Relaxed crystal structures

LuTaO4 (I41/a), relaxed in PBE:
{"group": "I4_1/a", "origin": 2, "cell": {"a": 5.18, "c": 10.942}, "sites": [["Lu", "4a", 0, 0.25, 0.125], ["Ta", "4b", 0, 0.25, 0.625], ["O", "16f", 0.182, -0.0023, 0.7154]]}
